Relaxed point defects in LiAlGeSe4 (I-4)

Each is one defect in a periodic cell, named by the atoms that it adds and removes. Nearby atoms may have rearranged, and its site needn't be the most stable one. Unless it was free, the lattice is the bulk crystal's, which may come from another functional.

One Se vacancy (Al8Ge8Li8Se31, charge +2), relaxed in r2SCAN+rVV10:
55
Lattice="-11.8249 0 0 0 -11.8249 0 -5.9125 -5.9125 9.9613" pbc="T T T"
Al -3.021 -8.902 0.029
Li -11.711 -5.931 0.04
Al -8.855 -2.956 0.005
Al -2.954 -2.981 0.027
Li -5.802 -0.135 0.129
Se -7.443 -7.45 1.233
Se -1.603 -7.406 1.338
Se -10.273 -4.336 1.342
Se -7.429 -1.597 1.335
Se -4.399 -10.282 1.372
Se -4.374 -4.354 1.364
Se -1.526 -1.581 1.351
Ge -5.953 -8.877 2.463
Ge -5.926 -2.987 2.513
Ge -11.793 -2.942 2.502
Ge -12.31 -8.538 2.98
Se -10.409 -13.209 3.645
Se -13.218 -10.547 3.572
Se -7.412 -10.366 3.589
Se -4.578 -7.367 3.646
Se -4.579 -13.252 3.682
Se -10.442 -7.401 3.686
Se -13.158 -4.455 3.701
Se -7.319 -4.505 3.679
Li -8.837 -14.755 4.945
Al -6.01 -11.8 4.924
Li -3.043 -8.922 4.935
Li -2.977 -2.953 4.929
Al -5.926 -5.917 4.987
Al -11.763 -5.839 5.038
Al -11.749 -11.863 5.073
Li -8.841 -8.916 5.105
Se -4.583 -10.372 6.241
Se -13.239 -7.349 6.178
Se -13.327 -13.197 6.323
Se -7.355 -13.206 6.305
Se -7.323 -7.3 6.344
Se -10.308 -4.493 6.324
Se -4.451 -4.532 6.27
Se -10.404 -10.428 6.394
Ge -14.877 -11.726 7.389
Ge -14.79 -5.98 7.369
Ge -8.856 -11.84 7.513
Ge -8.824 -5.903 7.52
Se -16.143 -13.408 8.53
Se -13.438 -10.309 8.605
Se -16.146 -7.443 8.627
Se -10.224 -7.448 8.643
Se -13.298 -16.464 8.657
Se -7.451 -16.181 8.713
Se -10.27 -13.35 8.674
Se -7.463 -10.365 8.722
Al -14.163 -14.42 9.274
Li -5.997 -6.069 9.872
Li -11.783 -11.742 9.958

One Se vacancy (Al8Ge8Li8Se31, charge -2), relaxed in r2SCAN+rVV10:
55
Lattice="-11.8249 0 0 0 -11.8249 0 -5.9125 -5.9125 9.9613" pbc="T T T"
Al -2.731 -8.734 0.109
Li -11.896 -11.839 0.166
Al -9.366 -8.842 0.234
Se -10.278 -4.389 1.149
Se -4.379 -10.177 1.199
Se -7.579 -7.494 1.214
Se -1.573 -1.678 1.295
Se -4.42 -4.425 1.407
Se -7.433 -1.565 1.377
Se -1.427 -7.421 1.602
Ge -11.344 -8.816 2.221
Ge -5.988 -8.854 2.369
Ge -11.776 -3.035 2.404
Ge -5.939 -2.987 2.525
Se -12.853 -10.384 3.387
Se -10.376 -13.328 3.534
Se -7.35 -10.374 3.568
Se -4.619 -7.373 3.593
Se -4.546 -13.278 3.666
Se -13.126 -4.487 3.679
Se -7.358 -4.486 3.694
Se -10.306 -7.294 3.809
Li -2.81 -8.939 4.689
Al -11.795 -11.907 4.881
Al -5.889 -11.737 4.93
Li -14.683 -14.723 4.955
Al -5.97 -5.953 4.982
Li -8.948 -3.018 5.048
Li -8.763 -8.815 5.091
Al -11.745 -5.881 5.07
Se -4.377 -10.407 6.138
Se -7.374 -13.157 6.172
Se -10.341 -10.493 6.174
Se -4.445 -4.538 6.158
Se -13.212 -13.185 6.267
Se -13.332 -7.222 6.282
Se -7.319 -7.246 6.413
Se -10.431 -4.496 6.483
Ge -8.863 -11.821 7.435
Ge -14.892 -5.902 7.504
Ge -14.816 -11.846 7.664
Ge -8.828 -5.858 7.768
Se -13.206 -10.061 8.537
Se -16.661 -13.724 8.63
Se -7.507 -10.306 8.634
Se -10.412 -7.604 8.623
Se -7.147 -15.958 8.749
Se -10.15 -13.327 8.726
Se -16.233 -7.427 8.72
Se -13.778 -16.262 9.012
Li -6.003 -11.914 9.936
Li -11.889 -11.758 9.881
Al -8.991 -8.955 9.95
Al -14.681 -8.848 9.899
Li -11.84 -5.95 9.925

One Se vacancy (Al8Ge8Li8Se31, charge +1, atomic moments summing to 0.6 μB), relaxed in r2SCAN+rVV10:
55
Lattice="-11.8249 0 0 0 -11.8249 0 -5.9125 -5.9125 9.9613" pbc="T T T"
Al -2.902 -3.02 0.048
Al -8.909 -2.927 0.011
Li -5.781 -0.1 0.015
Li -11.7 -5.917 0.092
Li -11.793 -11.81 0.203
Se -7.408 -7.406 1.059
Se -1.409 -7.554 1.173
Se -4.392 -10.268 1.31
Se -7.397 -1.596 1.29
Se -10.24 -4.353 1.388
Se -4.349 -4.381 1.375
Se -1.48 -1.63 1.379
Ge -5.963 -8.835 2.337
Ge -5.916 -2.993 2.488
Ge -11.785 -3.001 2.563
Ge -12.599 -8.351 3.306
Se -7.42 -10.33 3.484
Se -4.57 -13.244 3.647
Se -13.15 -10.686 3.56
Se -4.568 -7.385 3.587
Se -10.388 -13.313 3.75
Se -10.455 -7.382 3.688
Se -7.309 -4.504 3.668
Se -13.141 -4.499 3.78
Al -6.03 -11.765 4.831
Li -2.991 -8.989 4.839
Al -5.91 -5.946 4.945
Li -2.987 -2.966 4.938
Li -8.895 -8.895 5.008
Al -11.748 -11.89 5.091
Al -11.706 -5.895 5.097
Li -8.835 -3.025 5.061
Se -4.63 -10.308 6.148
Se -7.338 -13.176 6.243
Se -13.295 -7.326 6.251
Se -7.325 -7.336 6.272
Se -4.478 -4.546 6.261
Se -10.393 -10.438 6.388
Se -13.379 -13.216 6.471
Se -10.343 -4.525 6.467
Ge -15.003 -11.657 7.381
Ge -14.858 -5.985 7.438
Ge -8.822 -11.831 7.497
Ge -8.774 -5.958 7.532
Se -16.175 -13.341 8.543
Se -10.227 -13.348 8.64
Se -13.512 -10.255 8.561
Se -7.413 -16.251 8.722
Se -7.419 -10.361 8.699
Se -10.171 -7.499 8.665
Se -16.264 -7.426 8.693
Al -13.995 -14.217 8.916
Se -13.61 -16.501 8.976
Li -11.748 -11.681 9.87
Al -8.872 -14.812 9.959

One Se vacancy (Al8Ge8Li8Se31, charge -3, atomic moments summing to 0.6 μB), relaxed in r2SCAN+rVV10:
55
Lattice="-11.8249 0 0 0 -11.8249 0 -5.9125 -5.9125 9.9613" pbc="T T T"
Al -2.629 -8.781 0.116
Li -0.115 -0.047 0.078
Al -9.394 -8.742 0.25
Se -4.155 -10.306 1.123
Se -7.76 -7.338 1.222
Se -10.284 -4.404 1.181
Se -1.599 -1.685 1.29
Se -7.42 -1.593 1.322
Se -4.436 -4.461 1.372
Se -1.409 -7.369 1.608
Ge -11.339 -8.753 2.241
Ge -5.969 -8.867 2.256
Ge -11.797 -3.029 2.408
Ge -5.943 -3.016 2.499
Se -12.851 -10.341 3.401
Se -10.388 -13.311 3.523
Se -7.397 -10.398 3.59
Se -4.583 -7.377 3.633
Se -4.577 -13.289 3.651
Se -13.126 -4.486 3.701
Se -7.33 -4.49 3.718
Se -10.309 -7.292 3.887
Li -2.828 -8.904 4.732
Li -14.702 -14.728 4.931
Al -11.799 -11.886 4.875
Al -5.968 -11.759 4.898
Al -5.923 -5.982 4.988
Li -8.971 -3.03 5.033
Li -8.729 -8.84 5.119
Al -11.729 -5.847 5.125
Se -4.409 -10.449 6.114
Se -13.229 -13.196 6.247
Se -7.407 -13.195 6.181
Se -10.364 -10.508 6.21
Se -4.431 -4.521 6.177
Se -13.315 -7.192 6.336
Se -7.324 -7.215 6.407
Se -10.416 -4.473 6.524
Ge -8.879 -11.851 7.453
Ge -14.895 -5.882 7.536
Ge -14.862 -11.878 7.597
Ge -8.777 -5.821 7.881
Se -16.657 -13.67 8.543
Se -13.287 -10.143 8.503
Se -7.511 -10.306 8.616
Se -10.424 -7.646 8.587
Se -6.9 -15.793 8.746
Se -16.243 -7.459 8.693
Se -10.11 -13.36 8.78
Se -13.832 -16.261 9.099
Li -6.008 -11.891 9.919
Li -11.954 -11.836 9.876
Al -9.017 -8.966 9.925
Al -14.709 -8.878 9.892
Li -11.751 -5.932 9.912

One Li vacancy (Al8Ge8Li7Se32, charge -1), relaxed in r2SCAN+rVV10:
55
Lattice="-11.8249 0 0 0 -11.8249 0 -5.9125 -5.9125 9.9613" pbc="T T T"
Al -8.898 -8.896 0.021
Li -11.814 -5.913 0.016
Li -5.904 -5.913 -0.001
Al -2.928 -2.929 0.019
Se -10.426 -10.288 1.179
Se -1.397 -1.539 1.176
Se -4.404 -10.247 1.311
Se -7.443 -7.487 1.308
Se -1.54 -7.466 1.316
Se -10.278 -4.346 1.317
Se -4.374 -4.337 1.315
Se -7.412 -1.573 1.303
Ge -11.816 -8.881 2.435
Ge -11.833 -2.939 2.439
Ge -5.925 -8.872 2.484
Ge -5.904 -2.956 2.482
Se -10.446 -13.273 3.666
Se -4.52 -13.266 3.672
Se -13.204 -10.373 3.661
Se -7.313 -10.395 3.663
Se -10.454 -7.368 3.665
Se -4.546 -7.365 3.68
Se -13.197 -4.458 3.661
Se -7.287 -4.469 3.671
Al -11.825 -11.822 4.956
Al -5.916 -11.825 4.981
Li -14.765 -8.865 4.979
Li -8.865 -8.858 4.981
Al -11.822 -5.91 4.981
Al -5.913 -5.909 5.002
Li -14.767 -2.967 4.982
Li -8.876 -2.964 4.976
Se -13.266 -13.198 6.283
Se -7.345 -13.229 6.292
Se -10.375 -10.449 6.278
Se -4.477 -10.424 6.286
Se -13.276 -7.288 6.292
Se -7.353 -7.295 6.296
Se -10.369 -4.536 6.297
Se -4.459 -4.527 6.287
Ge -14.782 -11.812 7.468
Ge -8.869 -11.838 7.468
Ge -14.798 -5.922 7.512
Ge -8.852 -5.906 7.515
Se -13.394 -16.201 8.646
Se -10.246 -13.363 8.645
Se -16.157 -13.331 8.645
Se -13.404 -10.294 8.648
Se -10.262 -7.46 8.634
Se -7.495 -10.33 8.653
Se -7.457 -16.348 8.787
Se -16.198 -7.316 8.769
Al -8.838 -14.807 9.943
Al -14.808 -8.837 9.937
Li -11.815 -5.914 9.941

One Al vacancy (Al7Ge8Li8Se32, charge -3), loosely relaxed in r2SCAN+rVV10:
55
Lattice="-11.8249 0 0 0 -11.8249 0 -5.9125 -5.9125 9.9613" pbc="T T T"
Li -5.902 -11.814 0.002
Al -8.914 -8.868 0.011
Al -2.915 -2.968 0.016
Li -11.829 -11.825 0.134
Se -4.359 -10.236 1.306
Se -7.395 -7.483 1.266
Se -1.504 -7.445 1.25
Se -10.311 -4.365 1.256
Se -4.441 -4.341 1.271
Se -7.449 -1.564 1.306
Se -10.322 -10.214 1.355
Se -1.508 -1.618 1.358
Ge -5.911 -8.88 2.477
Ge -5.924 -2.944 2.483
Ge -11.943 -8.893 2.581
Ge -11.728 -2.944 2.586
Se -10.435 -7.317 3.624
Se -13.225 -4.524 3.637
Se -4.527 -13.283 3.672
Se -7.295 -10.377 3.667
Se -4.534 -7.367 3.685
Se -7.308 -4.463 3.682
Se -10.651 -13.285 3.879
Se -13.036 -10.385 3.858
Li -8.912 -14.681 4.931
Li -14.743 -8.974 4.933
Al -11.824 -5.923 4.95
Li -14.66 -14.737 5.036
Al -5.909 -11.824 5.006
Li -8.951 -8.89 5.023
Al -5.913 -5.906 4.98
Se -13.268 -12.997 6.088
Se -10.368 -10.603 6.075
Se -7.317 -13.215 6.314
Se -4.522 -10.421 6.326
Se -13.276 -7.302 6.292
Se -7.35 -7.299 6.286
Se -10.381 -4.528 6.286
Se -4.454 -4.52 6.27
Ge -14.777 -11.932 7.371
Ge -8.898 -11.712 7.36
Ge -14.769 -5.906 7.477
Ge -8.886 -5.922 7.47
Se -13.396 -16.19 8.644
Se -10.221 -13.33 8.586
Se -13.457 -10.33 8.612
Se -7.496 -16.263 8.684
Se -16.203 -13.349 8.696
Se -7.466 -10.33 8.706
Se -10.248 -7.454 8.656
Se -16.168 -7.387 8.689
Li -11.826 -11.829 9.828
Al -8.862 -14.723 9.936
Al -14.788 -8.902 9.948
Li -17.72 -11.83 9.958

One Al vacancy (Al7Ge8Li8Se32, charge -2, atomic moments summing to 0.6 μB), relaxed in r2SCAN+rVV10:
55
Lattice="-11.8249 0 0 0 -11.8249 0 -5.9125 -5.9125 9.9613" pbc="T T T"
Li -5.903 -11.818 0.003
Li -11.817 -5.897 0
Al -8.885 -2.979 -0.001
Al -2.929 -2.974 0.003
Li -11.823 -11.821 0.111
Se -10.309 -10.207 1.332
Se -4.367 -10.239 1.316
Se -7.393 -7.481 1.268
Se -1.489 -7.474 1.273
Se -10.329 -4.327 1.311
Se -4.433 -4.338 1.285
Se -7.446 -1.572 1.315
Se -1.526 -1.599 1.343
Ge -5.91 -8.871 2.484
Ge -5.926 -2.955 2.498
Ge -11.899 -8.902 2.582
Ge -11.782 -2.91 2.599
Se -4.524 -13.282 3.668
Se -7.301 -10.38 3.658
Se -4.526 -7.354 3.672
Se -10.437 -7.329 3.655
Se -13.23 -4.492 3.668
Se -7.316 -4.48 3.675
Se -10.563 -13.243 3.834
Se -13.067 -10.414 3.82
Li -8.899 -14.728 4.946
Li -2.917 -8.944 4.909
Al -5.907 -11.821 4.983
Li -8.926 -8.899 5.023
Al -11.83 -5.918 4.968
Al -5.916 -5.913 4.976
Li -14.716 -14.75 5.051
Se -13.243 -13.075 6.127
Se -10.407 -10.583 6.101
Se -7.332 -13.207 6.293
Se -4.494 -10.422 6.291
Se -13.283 -7.3 6.289
Se -7.352 -7.301 6.287
Se -10.381 -4.536 6.296
Se -4.477 -4.528 6.286
Ge -14.74 -11.878 7.361
Ge -8.915 -11.762 7.367
Ge -14.784 -5.911 7.477
Ge -8.88 -5.928 7.476
Se -13.4 -16.203 8.64
Se -10.233 -13.35 8.602
Se -13.434 -10.308 8.626
Se -10.261 -7.466 8.641
Se -7.489 -16.262 8.677
Se -16.164 -13.309 8.659
Se -7.487 -10.331 8.66
Se -16.177 -7.399 8.684
Al -8.856 -14.744 9.945
Li -11.819 -11.826 9.853
Al -14.809 -14.763 9.952

One Ge vacancy (Al8Ge7Li8Se32, charge -4), relaxed in r2SCAN+rVV10:
55
Lattice="-11.8249 0 0 0 -11.8249 0 -5.9125 -5.9125 9.9613" pbc="T T T"
Al -8.906 -2.915 0
Al -8.882 -9.048 0.082
Al -2.914 -8.652 0.071
Li -0.154 -6.052 0.11
Li -11.663 -11.674 0.194
Se -4.439 -10.195 1.194
Se -7.367 -7.504 1.205
Se -10.349 -4.334 1.248
Se -1.474 -1.622 1.237
Se -7.463 -1.545 1.345
Se -10.131 -10.302 1.447
Se -1.674 -7.37 1.417
Se -4.349 -4.395 1.359
Ge -5.905 -8.857 2.453
Ge -11.832 -2.978 2.512
Ge -5.91 -2.965 2.485
Se -13.373 -10.624 3.534
Se -4.498 -13.227 3.62
Se -10.363 -7.15 3.581
Se -7.33 -4.513 3.632
Se -7.266 -10.339 3.712
Se -4.556 -7.4 3.746
Se -10.497 -13.323 3.757
Se -13.176 -4.419 3.792
Li -14.615 -9.027 4.839
Li -9.012 -8.7 4.823
Al -12.04 -11.806 4.889
Al -11.633 -5.918 4.939
Li -14.749 -14.699 5.037
Al -5.866 -11.791 4.975
Al -5.963 -5.942 4.991
Li -8.904 -3.024 5.02
Se -10.419 -10.439 6.119
Se -7.346 -13.201 6.221
Se -13.244 -7.284 6.184
Se -4.484 -4.535 6.239
Se -4.459 -10.444 6.344
Se -7.382 -7.289 6.351
Se -13.233 -13.241 6.453
Se -10.406 -4.478 6.471
Ge -8.933 -11.796 7.356
Ge -14.744 -5.935 7.399
Ge -14.808 -11.874 7.547
Ge -8.844 -5.858 7.564
Se -13.374 -16.203 8.508
Se -10.276 -13.354 8.496
Se -7.508 -10.332 8.568
Se -16.172 -7.398 8.618
Se -13.415 -10.294 8.699
Se -10.243 -7.441 8.706
Se -7.484 -16.211 8.8
Se -16.152 -13.365 8.783
Li -11.885 -17.707 9.92
Li -11.75 -11.844 9.905
Al -8.845 -8.933 9.952

One Ge vacancy (Al8Ge7Li8Se32, charge -3, atomic moments summing to 0.6 μB), relaxed in r2SCAN+rVV10:
55
Lattice="-11.8249 0 0 0 -11.8249 0 -5.9125 -5.9125 9.9613" pbc="T T T"
Al -8.881 -8.977 0.1
Al -2.881 -8.715 0.1
Li -0.104 -6.058 0.141
Li -11.718 -11.635 0.258
Se -4.427 -10.205 1.237
Se -7.359 -7.476 1.25
Se -4.376 -4.37 1.328
Se -10.338 -4.334 1.274
Se -7.444 -1.562 1.334
Se -1.489 -1.615 1.258
Se -10.161 -10.211 1.502
Se -1.638 -7.395 1.468
Ge -5.896 -8.851 2.48
Ge -11.836 -2.975 2.513
Ge -5.904 -2.959 2.487
Se -13.271 -10.533 3.504
Se -10.487 -7.256 3.464
Se -4.5 -13.247 3.633
Se -10.479 -13.316 3.729
Se -7.268 -10.352 3.7
Se -4.535 -7.38 3.742
Se -7.304 -4.48 3.663
Se -13.219 -4.427 3.749
Li -14.611 -8.997 4.815
Li -9.053 -8.768 4.764
Al -11.996 -11.79 4.869
Al -11.742 -5.98 4.878
Li -14.76 -14.719 5.043
Al -5.872 -11.797 4.973
Al -5.939 -5.934 5
Li -8.89 -2.99 5.016
Se -7.339 -13.195 6.242
Se -10.403 -10.459 6.161
Se -13.27 -7.303 6.234
Se -4.434 -10.441 6.3
Se -7.424 -7.294 6.28
Se -10.411 -4.549 6.333
Se -4.476 -4.538 6.276
Se -13.235 -13.222 6.401
Ge -8.91 -11.808 7.397
Ge -14.798 -11.862 7.521
Ge -14.748 -5.92 7.451
Ge -8.865 -5.876 7.527
Se -13.372 -16.2 8.582
Se -10.239 -13.376 8.554
Se -7.485 -10.346 8.611
Se -7.485 -16.22 8.744
Se -16.153 -13.356 8.748
Se -13.416 -10.292 8.683
Se -16.188 -7.363 8.679
Se -10.254 -7.44 8.684
Li -11.859 -17.716 9.944
Li -11.762 -11.845 9.889
Al -8.845 -8.914 9.94
Al -14.82 -8.838 9.959

One interstitial Se atom (Al8Ge8Li8Se33, charge -2), loosely relaxed in r2SCAN+rVV10:
57
Lattice="-11.8249 0 0 0 -11.8249 0 -5.9125 -5.9125 9.9613" pbc="T T T"
Li -0.252 -5.801 0.029
Al -8.94 -2.796 0.028
Li -11.812 -11.705 0.111
Al -8.849 -8.913 0.055
Al -3.063 -8.508 0.093
Li -5.993 -11.777 0.159
Se -0.522 -8.3 0.721
Se -2.469 -6.479 1.235
Se -10.37 -4.325 1.25
Se -7.446 -7.442 1.329
Se -4.238 -4.648 1.317
Se -1.545 -1.647 1.277
Se -4.403 -10.043 1.384
Se -7.783 -1.275 1.406
Se -9.852 -10.585 1.497
Ge -6.015 -2.868 2.209
Ge -11.855 -2.988 2.503
Ge -11.428 -9.17 2.626
Ge -5.957 -8.762 2.613
Se -4.578 -13.183 3.596
Se -13.157 -10.431 3.635
Se -10.483 -13.333 3.74
Se -7.396 -4.378 3.676
Se -7.271 -10.296 3.848
Se -10.352 -7.388 3.78
Se -13.211 -4.427 3.793
Se -4.665 -7.28 3.909
Li -3.076 -14.675 4.918
Li -2.953 -8.873 4.893
Al -11.878 -11.893 5.005
Al -5.83 -11.811 5.011
Al -11.861 -5.982 4.997
Li -8.882 -14.823 5.097
Al -6.086 -5.734 5.056
Li -8.791 -8.81 5.198
Se -10.424 -10.45 6.204
Se -13.322 -13.213 6.317
Se -7.32 -13.2 6.293
Se -4.411 -10.387 6.325
Se -13.361 -7.302 6.287
Se -10.485 -4.588 6.317
Se -4.531 -4.401 6.328
Se -7.385 -7.189 6.441
Ge -8.9 -11.821 7.393
Ge -14.707 -11.734 7.539
Ge -14.853 -5.849 7.452
Ge -9.031 -5.943 7.601
Se -10.365 -13.408 8.346
Se -7.513 -10.181 8.392
Se -13.392 -16.186 8.584
Se -16.271 -7.363 8.589
Se -13.36 -10.169 8.744
Se -16.085 -13.199 8.771
Se -10.403 -7.515 8.784
Se -7.758 -16.257 8.856
Li -11.78 -11.87 9.858
Al -8.911 -9.015 9.95

One interstitial Li atom (Al8Ge8Li9Se32, charge +1), relaxed in r2SCAN+rVV10:
57
Lattice="-11.8249 0 0 0 -11.8249 0 -5.9125 -5.9125 9.9613" pbc="T T T"
Li -11.821 -11.823 0.027
Li -5.902 -11.828 0.024
Al -8.857 -8.866 0.015
Al -8.886 -2.955 0.011
Se -1.431 -7.508 1.178
Se -4.482 -4.314 1.185
Se -10.294 -10.255 1.332
Se -4.359 -10.254 1.318
Se -7.412 -7.467 1.325
Se -10.32 -4.356 1.327
Se -7.439 -1.568 1.322
Se -1.55 -1.569 1.309
Ge -11.801 -8.873 2.509
Ge -5.918 -8.897 2.463
Li -2.962 -5.926 2.49
Ge -5.944 -2.951 2.508
Ge -11.824 -2.93 2.459
Se -7.297 -10.398 3.648
Se -10.45 -13.258 3.652
Se -4.524 -13.281 3.655
Se -13.223 -10.373 3.65
Se -10.452 -7.322 3.667
Se -7.294 -4.509 3.658
Se -4.56 -7.444 3.802
Se -13.185 -4.39 3.788
Li -8.865 -2.96 4.949
Al -11.828 -11.811 4.97
Al -5.916 -11.838 4.971
Li -8.863 -8.866 4.952
Al -11.807 -5.917 5.038
Al -5.932 -5.9 5.038
Li -14.807 -14.719 5.061
Li -14.741 -8.933 5.069
Se -13.242 -13.196 6.305
Se -7.356 -13.228 6.277
Se -4.493 -10.455 6.298
Se -10.381 -10.423 6.269
Se -13.267 -7.298 6.312
Se -7.365 -7.315 6.302
Se -10.369 -4.504 6.299
Se -4.465 -4.52 6.305
Ge -8.871 -11.824 7.432
Ge -14.784 -11.825 7.464
Ge -14.784 -5.911 7.497
Ge -8.872 -5.912 7.463
Se -7.476 -16.242 8.641
Se -16.147 -13.362 8.636
Se -10.255 -13.335 8.627
Se -13.424 -10.292 8.639
Se -7.489 -10.318 8.63
Se -10.27 -7.417 8.63
Se -13.391 -16.23 8.671
Se -16.18 -7.425 8.66
Al -8.882 -14.8 9.904
Li -11.883 -11.853 9.876
Li -17.672 -11.793 9.875
Al -8.862 -8.848 9.903

One interstitial Al atom (Al9Ge8Li8Se32, charge +3), loosely relaxed in r2SCAN+rVV10:
57
Lattice="-11.8249 0 0 0 -11.8249 0 -5.9125 -5.9125 9.9613" pbc="T T T"
Al -8.846 -8.835 0.036
Al -8.903 -2.986 0.038
Li -5.862 -11.843 0.067
Li -0.04 -11.805 0.069
Se -1.518 -7.394 1.176
Se -4.393 -4.431 1.18
Se -10.355 -10.183 1.337
Se -4.298 -10.22 1.311
Se -7.398 -7.414 1.339
Se -10.341 -4.405 1.349
Se -7.378 -1.642 1.328
Se -1.614 -1.603 1.302
Ge -5.889 -8.877 2.383
Ge -11.859 -2.946 2.388
Al -2.958 -5.919 2.49
Ge -11.81 -8.843 2.587
Ge -5.93 -2.98 2.584
Se -10.525 -13.322 3.643
Se -4.473 -13.297 3.633
Se -13.271 -10.355 3.629
Se -7.223 -10.332 3.637
Se -10.474 -7.262 3.675
Se -7.261 -4.57 3.67
Se -4.44 -7.354 3.803
Se -13.297 -4.485 3.8
Al -11.86 -11.801 4.943
Al -5.885 -11.847 4.942
Li -8.843 -8.828 4.917
Li -8.889 -3.002 4.911
Al -11.834 -5.981 5.141
Al -5.896 -5.844 5.138
Li -14.851 -14.697 5.15
Li -14.694 -8.959 5.16
Se -7.365 -13.242 6.188
Se -10.382 -10.405 6.188
Se -13.235 -13.189 6.305
Se -4.501 -10.458 6.298
Se -7.334 -7.318 6.317
Se -10.398 -4.504 6.318
Se -13.28 -7.326 6.425
Se -4.449 -4.495 6.418
Ge -8.874 -11.823 7.324
Ge -14.788 -11.827 7.464
Ge -8.867 -5.912 7.464
Ge -14.783 -5.91 7.606
Se -10.281 -13.321 8.517
Se -7.465 -10.33 8.516
Se -7.472 -16.21 8.626
Se -16.148 -13.374 8.631
Se -13.435 -10.289 8.642
Se -10.27 -7.439 8.62
Se -16.201 -7.419 8.743
Se -13.37 -16.233 8.752
Al -8.938 -14.766 9.805
Li -11.907 -11.901 9.78
Li -5.821 -11.747 9.781
Al -8.806 -8.884 9.804

One interstitial Al atom (Al9Ge8Li8Se32, charge +2, atomic moments summing to 0.6 μB), relaxed in r2SCAN+rVV10:
57
Lattice="-11.8249 0 0 0 -11.8249 0 -5.9125 -5.9125 9.9613" pbc="T T T"
Li -0.055 -11.815 0.031
Al -8.868 -8.8 0.01
Li -5.847 -0.016 0.017
Se -1.551 -7.402 1.173
Se -4.365 -4.424 1.177
Se -7.323 -1.681 1.245
Se -4.348 -10.271 1.325
Se -10.416 -10.141 1.264
Se -1.565 -1.561 1.327
Se -7.446 -7.452 1.367
Se -10.289 -4.373 1.357
Ge -5.989 -8.977 2.477
Al -2.96 -5.919 2.544
Ge -11.75 -2.856 2.477
Ge -11.839 -8.821 2.572
Ge -5.909 -3 2.56
Se -10.336 -13.111 3.583
Se -7.413 -10.538 3.589
Se -4.496 -13.316 3.661
Se -13.255 -10.336 3.664
Se -10.486 -7.277 3.691
Se -7.257 -4.549 3.681
Se -4.445 -7.339 3.778
Se -13.297 -4.494 3.774
Al -5.963 -11.884 4.94
Al -11.782 -11.767 4.936
Li -8.842 -8.881 4.912
Li -8.889 -2.939 4.909
Li -14.851 -14.75 5.132
Li -14.698 -8.899 5.15
Al -11.871 -5.972 5.121
Al -5.865 -5.846 5.112
Se -13.22 -13.187 6.223
Se -4.511 -10.468 6.219
Se -7.356 -13.272 6.296
Se -10.385 -10.379 6.285
Se -7.33 -7.313 6.282
Se -10.396 -4.51 6.286
Se -13.255 -7.325 6.471
Se -4.481 -4.487 6.456
Ge -14.782 -11.827 7.39
Ge -8.874 -11.824 7.388
Ge -8.862 -5.912 7.443
Ge -14.787 -5.905 7.601
Se -7.497 -16.205 8.625
Se -16.15 -13.345 8.579
Se -10.304 -13.319 8.565
Se -13.413 -10.312 8.573
Se -7.442 -10.332 8.562
Se -10.237 -7.452 8.611
Se -16.185 -7.429 8.74
Se -13.388 -16.222 8.756
Al -8.99 -14.807 9.848
Li -11.941 -11.914 9.844
Li -17.623 -11.736 9.839
Al -8.753 -8.845 9.849
Al -14.788 -8.936 9.957

One interstitial Ge atom (Al8Ge9Li8Se32, charge +4), relaxed in r2SCAN+rVV10:
57
Lattice="-11.8249 0 0 0 -11.8249 0 -5.9125 -5.9125 9.9613" pbc="T T T"
Li -5.846 -11.834 0.042
Li -0.061 -11.811 0.049
Al -8.853 -8.833 0.017
Al -8.901 -2.984 0.02
Se -1.517 -7.39 1.167
Se -4.391 -4.434 1.175
Se -10.372 -10.187 1.315
Se -4.29 -10.226 1.318
Se -7.418 -7.413 1.34
Se -7.358 -1.643 1.3
Se -1.623 -1.598 1.315
Se -10.32 -4.401 1.355
Ge -5.923 -8.906 2.342
Ge -11.827 -2.917 2.353
Ge -2.954 -5.919 2.489
Ge -11.782 -8.88 2.632
Ge -5.959 -2.946 2.629
Se -4.467 -13.275 3.627
Se -13.281 -10.376 3.623
Se -10.526 -13.336 3.67
Se -7.227 -10.312 3.661
Se -10.461 -7.255 3.659
Se -7.271 -4.581 3.654
Se -4.428 -7.359 3.806
Se -13.299 -4.491 3.808
Li -8.852 -8.812 4.94
Li -8.889 -3.023 4.929
Al -11.867 -11.803 4.959
Al -5.881 -11.84 4.953
Li -14.88 -14.681 5.155
Li -14.656 -8.977 5.176
Al -11.826 -6.027 5.164
Al -5.895 -5.809 5.15
Se -7.369 -13.239 6.181
Se -10.389 -10.401 6.194
Se -13.245 -13.195 6.312
Se -4.495 -10.448 6.302
Se -7.316 -7.309 6.317
Se -10.41 -4.521 6.324
Se -4.443 -4.485 6.432
Se -13.282 -7.34 6.453
Ge -8.877 -11.822 7.32
Ge -14.793 -11.827 7.475
Ge -8.859 -5.915 7.47
Ge -14.783 -5.909 7.62
Se -10.3 -13.319 8.496
Se -7.446 -10.332 8.493
Se -7.468 -16.185 8.611
Se -16.173 -13.375 8.627
Se -13.425 -10.294 8.645
Se -10.262 -7.455 8.617
Se -13.364 -16.223 8.746
Se -16.211 -7.421 8.74
Al -8.974 -14.77 9.777
Li -11.92 -11.929 9.777
Li -5.808 -11.711 9.779
Al -8.766 -8.88 9.78
